Relaxed structures: amorphous As7Se60S33

A learned potential made each cell by melting and quenching, and DFT then relaxed it at 0 K.

A cell of the glass, with its volume free (As6S32Se58), relaxed in r2SCAN+rVV10:
96
Lattice="14.1585 0 0 0 14.1585 0 0 0 14.1585" pbc="T T T"
S 6.798 13.824 0.016
Se 9.916 7.07 0.062
S 0.538 6.987 0.487
Se 13.38 10.416 0.468
S 3.858 10.022 0.791
Se 11.616 11.966 1.04
S 8.043 12.569 1.027
As 6.707 3.047 1.13
S 4.724 2.03 1.538
Se 6.419 7.973 1.836
Se 2.531 11.48 1.774
Se 11.024 1.111 2.248
S 4.345 8.577 2.206
S 0.63 10.396 2.156
Se 11.768 4.839 2.286
Se 0.18 2.324 2.508
Se 2.535 5.256 2.593
Se 1.465 0.346 2.745
Se 9.437 9.963 2.718
Se 10.161 3.154 2.831
As 8.053 13.481 3.11
S 4.576 4.808 3.267
S 4.49 13.534 3.4
S 4.799 1.398 3.496
Se 7.87 8.47 3.632
Se 1.219 3.829 3.947
Se 9.561 11.856 4.096
S 11.772 0.166 4.266
Se 12.632 5.603 4.339
Se 6.223 12.417 4.275
S 4.998 6.245 4.683
Se 12.605 9.145 4.66
S 11.404 7.326 5.008
As 1.124 0.591 5.155
Se 2.064 8.366 5.21
Se 6.979 3.484 5.288
Se 8.724 5.05 5.455
Se 12.163 1.714 5.674
Se 3.476 10.242 5.785
Se 0.976 12.463 5.831
S 2.996 1.219 6.281
Se 0.089 8.945 6.356
Se 5.497 9.209 6.366
Se 4.063 5.552 6.502
Se 10.094 1.844 6.923
S 12.139 12.121 6.869
As 6.245 0.194 6.972
Se 5.716 3.819 7.172
Se 3.952 13.604 7.203
Se 9.913 4.1 7.311
Se 0.36 5.187 7.473
Se 8.537 7.033 7.828
As 13.915 13.231 7.777
S 0.221 3.042 7.952
S 6.958 12.445 7.953
S 10.71 12.698 8.201
S 12.664 6.089 8.273
S 5.178 8.313 8.358
Se 9.681 10.803 8.85
Se 6.571 1.369 9.131
Se 7.2 5.739 9.326
Se 0.544 11.759 9.5
S 3.19 2.406 9.629
Se 11.212 9.254 9.68
Se 3.675 10.741 9.84
Se 5.863 9.643 9.946
Se 1.02 2.58 9.972
S 0.302 8.204 9.984
Se 8.357 7.661 10.125
As 6.843 13.329 10.093
S 13.13 6.649 10.177
Se 4.145 4.331 10.258
Se 2.244 7.208 10.32
Se 9.041 0.011 10.654
S 10.16 3.186 10.827
S 3.774 13.739 11.013
S 10.421 5.138 11.156
Se 13.555 12.865 11.313
S 11.874 2.143 11.495
Se 6.005 3.884 11.603
S 3.518 11.76 11.726
Se 10.08 12.334 11.736
Se 11.592 9.531 12.013
Se 2.887 8.199 12.348
Se 3.805 0.651 12.899
Se 8.923 5.487 12.852
S 14.027 4.263 13.001
S 0.691 13.26 13.039
Se 1.484 1.16 13.135
S 13.429 6.205 13.225
Se 9.575 9.158 13.155
Se 12.38 2.838 13.512
Se 11.274 13.509 13.494
Se 7.806 1.563 13.647
Se 5.682 4.702 13.823
S 2.415 6.671 13.869

A cell of the glass, with its volume free (As8S33Se60), relaxed in r2SCAN+rVV10:
101
Lattice="14.3945 0 0 0 14.3945 0 0 0 14.3945" pbc="T T T"
Se 12.552 10.751 0.417
S 13.18 13.807 0.417
Se 9.176 9.624 0.461
As 0.579 10.389 0.645
S 14.332 0.868 1.046
Se 9.888 0.788 1.071
Se 7.808 1.968 1.206
S 4.018 8.319 1.604
S 12.202 5.328 1.673
S 6.592 6.263 1.691
Se 3.773 12.888 1.722
Se 9.949 4.885 1.926
Se 1.785 5.689 1.894
S 5.437 11.477 2.012
S 7.214 12.475 2.246
S 5.926 8.131 2.305
S 10.209 9.187 2.428
Se 2.859 3.827 2.841
S 2.723 7.394 2.92
Se 13.447 8.151 3.015
Se 0.264 10.171 3.047
S 14.048 1.019 3.05
As 13.596 13.042 3.273
Se 11.227 12.853 3.439
Se 8.913 7.957 3.68
S 5.887 1.678 3.802
S 9.772 5.886 3.834
Se 2.763 12.977 3.876
Se 7.494 13.098 4.324
S 2.736 0.713 4.487
Se 7.166 3.288 4.569
Se 13.327 3.872 4.551
Se 9.296 2.274 4.743
Se 0.183 7.293 4.964
Se 2.265 4.173 5.091
Se 3.886 9.814 5.293
S 5.324 6.454 5.351
Se 8.623 11.153 5.361
S 13.834 12.96 5.517
Se 4.564 1.199 5.584
Se 12.913 5.915 5.715
S 12.332 10.133 5.752
As 11.624 12.324 5.782
As 13.121 2.06 6.139
Se 4.35 4.624 6.135
Se 9.063 0.671 6.404
S 10.863 8.982 6.543
Se 5.245 8.279 6.578
Se 2.874 11.171 6.898
Se 5.433 13.213 7.116
S 8.511 11.761 7.472
Se 0.903 10.1 7.621
Se 0.583 1.737 7.718
S 11.973 3.14 7.738
Se 2.342 6.774 7.7
S 0.646 5.394 8.209
Se 6.504 11.339 8.248
Se 9.067 1.966 8.42
Se 11.954 14.171 8.686
S 4.333 14.303 8.701
Se 10.816 9.377 8.755
Se 5.415 1.819 9.036
Se 1.956 8.612 9.098
As 13.145 1.89 9.278
Se 12.785 8.559 9.617
Se 0.979 12.854 9.694
Se 7.487 1.008 9.817
Se 5.997 6.885 9.981
Se 13.102 12.613 10.037
S 0.847 4.7 10.098
Se 4.091 5.508 10.098
S 9.423 6.56 10.162
S 12.48 6.453 10.642
Se 5.197 9.026 10.582
S 10.469 3.571 10.859
S 8.786 4.763 10.872
Se 0.814 0.291 11.342
S 14.344 6.182 11.319
S 2.563 1.55 11.557
Se 8.941 8.35 11.589
Se 4.859 11.961 11.609
S 1.715 10.295 11.722
Se 4.643 4.079 11.891
S 9.91 13.994 12.088
Se 8.11 10.989 12.193
S 11.51 0.785 12.261
Se 12.085 10.104 12.625
Se 2.451 8.471 12.731
As 6.005 10.123 12.717
Se 2.811 11.924 12.739
Se 5.861 0.382 12.917
As 10.709 2.816 12.993
Se 7.101 2.358 13.428
Se 13.034 3.345 13.418
As 10.572 8.294 13.371
Se 3.643 0.921 13.456
Se 4.305 5.479 13.708
Se 6.513 6.381 13.911
S 12.585 5.427 14.114
Se 9.489 13.263 14.223
Se 0.648 8.137 14.285

A cell of the glass, with its volume free (As6S33Se60), relaxed in r2SCAN+rVV10:
99
Lattice="14.3232 0 0 0 14.3232 0 0 0 14.3232" pbc="T T T"
Se 1.811 0.338 0.003
Se 6.884 10.62 0.243
Se 7.563 3.691 0.496
As 3.764 1.521 0.737
Se 0.239 1.79 1.007
Se 10.921 4.618 1.087
S 8.404 9.29 1.172
Se 11.814 10.767 1.407
S 14.266 5.769 1.487
S 11.196 0.386 1.569
Se 13.318 7.737 1.59
Se 2.484 9.768 1.678
Se 13.637 12.192 1.809
Se 5.833 6.66 2.223
Se 2.79 12.034 2.279
Se 12.852 4.312 2.391
S 9.779 5.964 2.408
Se 3.855 5.595 2.586
Se 10.047 1.837 2.801
S 3.522 0.842 2.944
S 0.062 1.03 3.06
Se 8.861 10.115 3.116
S 5.959 13.063 3.076
As 12.603 13.925 3.144
Se 5.522 8.881 3.172
Se 1.722 8.57 3.541
S 5.42 0.741 3.607
S 13.844 8.594 3.574
S 4.449 11.987 3.816
Se 8.874 4.724 4.02
Se 8.61 0.509 4.132
S 1.905 3.554 4.398
S 7.247 9.112 4.451
Se 3.944 4.303 4.664
Se 11.604 2.398 5.54
Se 1.221 12.184 5.454
Se 10.559 4.607 5.615
Se 0.457 4.692 5.616
Se 9.824 7.713 6.096
As 3.563 9.866 6.189
S 10.605 12.894 6.166
S 0.515 1.188 6.397
As 9.269 0.404 6.464
Se 2.727 0.853 6.506
Se 13.844 10.962 6.524
Se 7.219 13.363 6.68
S 11.692 8.483 6.926
Se 5.802 0.8 7.241
Se 5.883 5.165 7.16
Se 5.556 8.778 7.177
S 1.959 8.622 7.323
As 0.34 3.11 7.535
Se 4.115 11.723 7.613
As 2.104 13.063 7.552
Se 13.011 6.884 7.676
Se 12.273 2.812 7.783
Se 8.492 7.493 8.1
S 0.747 10.039 8.122
S 8.929 10.572 8.161
Se 10.67 11.958 8.152
Se 7.983 5.25 8.306
Se 4.753 6.862 8.286
Se 11.588 5.905 9.314
S 5.782 0.931 9.49
Se 12.955 14.024 9.525
S 1.177 5.603 9.628
Se 7.471 11.359 9.597
Se 3.031 4.396 9.728
S 9.535 2.702 10.007
S 4.165 0.033 10.312
Se 9.46 0.441 10.332
Se 13.409 11.895 10.322
S 1.423 7.387 10.585
S 3.117 11.067 10.568
Se 10.685 7.581 10.667
S 1.215 1.753 10.919
S 11.418 0.132 11.142
Se 12.89 3.841 11.193
Se 4.784 12.356 11.192
Se 5.326 8.686 11.438
S 2.709 3.079 11.475
Se 6.858 5.302 11.468
Se 8.902 10.806 11.483
Se 10.59 3.527 11.723
Se 7.363 7.58 11.812
S 0.35 12.485 12.095
S 14.017 2.132 12.192
Se 1.772 10.845 12.321
Se 1.06 7.035 12.732
Se 11.912 7.593 12.686
S 12.863 9.59 12.73
S 6.293 1.058 12.77
Se 8.161 12.102 13.259
S 4.297 8.595 13.393
Se 5.883 4.548 13.476
Se 3.248 6.655 13.528
S 11.524 10.902 13.532
Se 8.182 1.689 13.609
Se 5.251 14.131 14.278

A cell of the glass, with its volume free (As8S33Se60), relaxed in r2SCAN+rVV10:
101
Lattice="14.6424 0 0 0 14.6424 0 0 0 14.6424" pbc="T T T"
S 12.607 1.993 0.189
S 1.405 12.072 0.429
Se 10.464 2.234 0.469
Se 11.711 11.064 0.492
S 0.474 4.278 0.562
Se 5.433 4.278 0.77
Se 6.436 0.562 0.86
Se 10.846 7.181 0.907
Se 3.622 5.729 1.312
S 4.323 11.211 1.547
As 8.281 13.807 1.597
S 14.553 7.391 1.939
S 7.076 4.649 2.129
Se 0.056 12.28 2.193
S 6.137 10.85 2.401
Se 10.203 3.039 2.689
Se 13.432 9.068 2.867
Se 2.616 3.093 2.999
S 10.045 7 2.958
S 8.457 8.329 2.988
Se 6.83 12.738 3.302
S 0.417 10.506 3.398
Se 3.827 1.165 3.496
Se 12.837 5.098 3.54
S 0.239 6.11 3.471
Se 10.873 1.172 3.942
Se 3.345 7.64 3.856
Se 14.066 2.374 4.003
Se 6.585 3.624 4.086
Se 9.724 11.453 4.075
S 0.289 0.339 4.179
S 8.706 9.582 4.59
S 9.04 0.221 4.715
S 4.037 5.702 4.796
S 11.833 10.883 4.777
Se 2.536 12.694 4.806
S 2.592 4.297 4.898
S 12.649 12.722 4.881
As 2.29 0.401 5.254
Se 7.803 5.067 5.51
S 2.775 8.967 5.522
Se 6.772 7.138 5.609
Se 12.283 4.806 5.783
As 4.572 10.299 5.863
As 12.884 2.425 6.123
As 8.552 1.742 6.352
Se 6.371 0.791 6.831
Se 13.978 7.581 6.9
Se 12.182 13.541 6.888
Se 3.3 12.026 6.968
S 1.215 6.468 7.208
Se 7.174 13.243 7.265
Se 0.307 2.387 7.382
S 5.348 7.198 7.397
As 0.004 9.775 7.687
Se 9.334 11.002 7.699
Se 5.545 9.284 7.913
Se 10.511 7.749 8.013
Se 14.294 13.527 8.027
S 9.683 1.002 8.139
S 8.744 9.005 8.398
S 3.444 0.931 8.697
Se 3.996 3.064 8.733
S 1.907 9.237 8.774
S 14.235 0.899 8.871
Se 1.715 7.057 9.242
S 12.898 10.071 9.196
As 8.277 14.128 9.197
Se 6.246 3.186 9.434
Se 11.742 3.713 9.522
Se 9.749 12.259 9.668
Se 11.936 8.195 9.819
S 4.892 11.587 9.873
Se 0.821 3.696 10.509
Se 13.509 4.971 10.459
Se 3.236 0.107 10.73
Se 5.21 13.476 10.929
Se 5.697 6.499 11.151
Se 10.299 3.483 11.333
Se 3.99 10.133 11.325
Se 5.991 4.212 11.539
Se 7.722 7.607 11.629
S 14.493 8.556 11.56
Se 10.185 1.157 11.979
Se 7.874 0.958 12.158
Se 0.783 2.173 12.332
Se 2.755 6.817 12.637
As 14.036 10.465 12.685
Se 0.434 7.021 13.045
Se 5.63 10.294 12.968
S 12.159 9.555 13.607
S 7.799 7.513 13.82
Se 2.082 3.035 13.979
Se 10.412 12.685 14.019
S 7.401 1.973 14.121
Se 13.303 4.032 14.13
Se 4.829 12.112 14.226
Se 9.304 5.937 14.3
Se 1.095 10.035 14.339
Se 3.811 7.606 14.57
S 8.304 12.293 14.56

A cell of the glass, with its volume free (As6S33Se60), relaxed in r2SCAN+rVV10:
99
Lattice="14.4921 0 0 0 14.4921 0 0 0 14.4921" pbc="T T T"
Se 5.173 6.597 0.011
Se 14.44 7.324 0.34
Se 3.093 5.887 0.85
Se 6.644 5.056 1.011
S 7.819 1.485 1.083
S 13.538 3.785 1.465
Se 7.855 8.774 1.478
Se 12.236 12.767 1.542
S 5.106 13.229 1.539
Se 4.414 2.637 1.81
Se 7.09 12.493 1.937
Se 13.597 0.056 2.209
As 2.527 10.425 2.248
Se 9.33 2.497 2.366
Se 6.329 10.214 2.378
Se 14.487 7.823 2.597
Se 2.87 1.024 2.692
S 0.337 10.004 2.752
Se 3.615 8.469 3.177
Se 12.315 4.28 3.303
Se 6.368 5.562 3.309
Se 11.046 8.301 3.325
S 0.555 13.532 3.538
Se 4.366 13.969 3.555
Se 10.158 0.839 3.776
Se 1.5 4.409 4.125
S 9.628 11.443 4.051
Se 8.876 8.157 4.333
Se 8.433 5.861 4.35
Se 11.449 10.236 4.564
S 12.905 2.715 4.707
As 4.546 2.799 5.145
Se 3.41 4.975 5.344
Se 3.699 9.391 5.356
S 5.142 11.011 5.442
Se 8.061 3.042 5.68
Se 12.268 13.31 5.685
As 0.029 14.184 5.657
S 8.565 11.704 5.792
As 8.796 0.775 5.86
As 0.141 3.534 5.934
S 3.014 1.535 6.28
Se 7.056 10.201 6.378
S 13.881 5.562 6.546
S 1.128 12.366 6.466
Se 6.107 2.927 6.984
S 10.425 1.512 7.278
Se 10.364 5.786 7.431
Se 10.352 8.108 7.43
Se 5.328 13.874 7.431
Se 11.647 14.219 7.755
Se 5.235 6.231 7.891
Se 14.068 9.869 7.887
Se 12.449 4.931 8.113
S 7.39 6.039 8.292
S 1.772 13.112 8.302
Se 3.471 1.942 8.432
Se 4.694 8.435 8.496
Se 3.778 12.374 8.57
As 10.909 11.036 8.706
Se 7.187 13.361 8.713
S 2.223 3.68 8.938
S 13.625 7.918 8.901
Se 0.23 2.743 9.307
S 0.843 7.035 9.419
Se 13.194 11.276 9.544
Se 9.956 9.048 9.653
Se 7.685 0.868 9.949
Se 7.493 4.665 10.013
S 10.037 12.669 10.118
Se 4.901 8.502 10.839
S 5.95 1.426 11.14
S 14.219 3.089 11.387
Se 11.708 6.089 11.427
Se 1.39 7.847 11.507
S 8.724 11.998 11.503
S 3.401 7.045 11.577
Se 0.277 13.968 11.616
Se 8.005 6.107 11.807
Se 4.115 11.658 11.832
S 12.321 8.103 12.335
Se 12.8 12.975 12.466
Se 0.781 1.525 12.605
S 9.98 5.418 12.567
Se 3.752 13.85 12.608
S 5.76 0.246 12.83
S 9.983 1.275 13.073
S 9.42 9.1 13.073
Se 9.844 11.271 13.271
Se 12.079 1.482 13.738
S 7.516 8.87 13.704
Se 4.571 10.397 13.758
S 2.335 4.369 13.96
Se 3.889 2.73 14.058
S 12.371 3.668 14.34
S 12.275 7.896 14.317
S 8.932 0.193 14.444
Se 13.493 11.746 14.359
Se 2.442 9.638 14.452

A cell of the glass, with its volume free (As8S33Se60), relaxed in r2SCAN+rVV10:
101
Lattice="14.5374 0 0 0 14.5374 0 0 0 14.5374" pbc="T T T"
Se 7.144 1.088 0.034
S 7.849 11.156 0.095
S 3.252 1.721 0.172
As 2.763 12.593 0.206
S 10.37 7.733 0.255
Se 14.044 8.512 0.314
S 9.059 6.186 0.534
S 0.591 11.952 0.479
Se 5.733 7.264 0.597
S 0.663 6.654 0.683
S 2.869 9.371 0.787
Se 9.221 12.714 0.923
Se 4.305 5.447 0.96
As 11.128 2.512 1.138
As 0.906 10.012 1.665
S 7.247 10.055 1.667
Se 2.144 2.629 1.813
S 11.796 4.576 1.775
Se 7.667 14.215 1.823
Se 10.421 9.138 1.979
Se 14.305 0.008 2.351
S 0.211 5.871 2.5
Se 5.457 11.097 2.584
Se 3.985 9.296 2.711
Se 9.472 2.525 2.986
S 4.208 14.303 3.135
Se 5.546 2.708 3.232
Se 4.808 4.914 3.211
Se 12.165 8.326 3.307
S 13.252 1.597 3.387
S 2.791 12.873 3.584
Se 13.909 12.618 3.735
As 3.369 1.766 3.768
As 10.996 4.151 3.889
Se 1.692 6.63 3.993
Se 10.316 13.982 4.339
Se 9.421 5.937 4.358
Se 0.072 2.948 4.584
S 10.632 11.757 4.641
Se 8.616 10.984 4.841
Se 0.548 8.407 5.029
As 10.97 7.507 5.307
Se 5.519 7.447 5.369
Se 7.265 0.563 5.677
S 0.046 13.325 5.661
As 2.344 13.281 5.788
S 11.632 0.287 5.888
Se 7.58 2.91 5.932
S 12.617 6.019 5.881
S 5.647 9.518 5.94
S 5.27 0.212 6.471
Se 3.312 4.599 6.618
Se 3.553 6.88 6.712
S 2.247 11.267 6.833
Se 14.227 2.813 6.858
Se 14.019 7.386 6.869
Se 8.109 11.597 7.103
S 8.329 7.971 7.463
S 1.277 1.475 7.747
Se 10.749 0.541 7.893
S 10.427 2.748 7.912
As 6.946 9.675 7.907
S 8.429 3.091 7.967
S 3.911 11.24 8.013
Se 4.694 3.689 8.347
Se 6.856 6.497 8.25
Se 5.798 14.093 8.576
Se 13.589 13.302 9.053
Se 10.798 6.664 9.164
Se 3.814 13.107 9.254
Se 11.434 8.819 9.352
Se 0.219 0.756 9.536
Se 0.417 11.512 9.711
Se 3.899 4.901 10.202
S 7.14 6.586 10.428
Se 6.464 1.951 10.541
S 9.655 9.729 10.539
Se 10.158 11.822 10.462
S 12.085 5.511 10.796
Se 3.263 8.636 10.756
Se 14.354 8.029 10.896
Se 0.415 3.917 10.973
Se 8.415 4.88 11.097
S 11.51 1.216 11.352
Se 2.72 3.47 11.562
Se 4.802 1.035 11.899
Se 1.85 7.17 11.886
S 12.746 6.957 11.982
S 6.954 3.588 12.064
Se 0.216 11.592 12.064
Se 4.434 10.041 12.225
Se 3.365 12.121 12.39
S 11.106 12.144 12.492
Se 13.332 0.916 12.556
Se 12.652 10.623 12.605
Se 9.826 1.118 12.78
Se 13.984 3.166 12.938
Se 5.902 14.015 13.298
Se 1.96 0.172 13.805
Se 9.88 3.255 13.778
S 7.418 6.557 13.888
